Relaxed point defects in Nb8Ni2PdSb4 (I-42m)

Each is one defect in a periodic cell, named by the atoms that it adds and removes. Nearby atoms may have rearranged, and its site needn't be the most stable one. Unless it was free, the lattice is the bulk crystal's, which may come from another functional.

One interstitial F atom (FNb40Ni10Pd5Sb20), relaxed in PBEsol with the lattice free:
76
Lattice="-0.0037 -10.4622 0.0118 -5.2157 5.2157 12.1878 -20.8974 -0.0345 24.3755" pbc="T T T"
Nb -0.855 -3.052 1.155
Sb -1.603 -1.585 3.499
Nb -2.195 -4.401 3.634
Nb -3.071 -9.64 3.71
Nb -3.063 -0.833 6.026
Sb -3.603 -3.613 6.068
Nb -4.385 -8.316 6.165
Ni -5.204 -0.033 7.278
Pd -5.175 -5.292 7.442
Nb -6.045 -8.326 8.513
Nb -4.396 -2.169 8.496
Sb -6.808 -3.659 8.628
Ni -5.237 -0.017 9.743
Sb -6.807 -6.819 10.826
Sb -8.845 -1.622 10.835
Nb -7.416 0.83 10.917
Nb -8.286 -4.405 10.998
Nb -6.062 -2.181 10.998
Pd -5.247 -5.22 12.195
Ni -5.267 -0.018 12.157
Nb -11.283 -7.307 13.374
Nb -8.278 -6.034 13.351
Nb -9.648 -3.085 13.387
F -9.514 -0.952 13.405
Nb -7.382 -0.818 13.387
Sb -8.883 1.654 13.372
Sb -6.833 -3.634 13.551
Ni -10.453 -5.207 14.621
Sb -12.1 -8.833 15.621
Nb -11.282 -3.056 15.822
Nb -13.535 -0.829 15.797
Nb -9.638 3.068 15.797
Nb -12.62 -6.056 15.89
Sb -8.821 -1.646 15.956
Pd -10.545 0.078 16.868
Ni -10.449 -5.23 17.059
Nb -12.602 -4.426 18.22
Nb -14.849 -2.188 18.213
Nb -13.49 0.827 18.233
Nb -11.294 3.023 18.233
Sb -12.07 -1.648 18.256
Sb -14.098 -6.834 18.388
Ni -15.65 -0.047 19.465
Sb -17.256 -6.853 20.573
Sb -14.08 -3.677 20.573
Nb -13.513 -0.855 20.684
Nb -14.841 2.099 20.667
Nb -12.566 4.374 20.667
Nb -16.489 -2.191 20.759
Pd -15.738 -5.195 21.916
Ni -15.665 -0.014 21.931
Sb -19.33 -8.91 23.013
Nb -18.754 -6.1 23.125
Nb -14.833 -2.179 23.125
Nb -16.512 2.165 23.104
Nb -17.823 -0.848 23.193
Sb -17.276 -3.656 23.304
Ni -15.665 0.016 24.345
Nb -20.114 -7.439 25.538
Nb -17.846 0.819 25.531
Nb -18.842 -4.434 25.562
Sb -17.337 3.632 25.56
Sb -19.347 -1.586 25.737
Ni -20.942 -5.264 26.809
Sb -19.313 1.568 27.875
Nb -21.724 -7.43 28.086
Nb -20.093 -3.097 28.077
Ni -20.918 -5.268 29.247
Pd -20.898 -0.035 29.222
Nb -21.723 -3.115 30.408
Nb -23.049 -6.116 30.541
Sb -22.467 1.534 30.609
Nb -23.038 -4.457 32.889
Nb -23.958 0.772 32.947
Sb -24.5 3.567 33.07
Nb -25.3 2.106 35.381
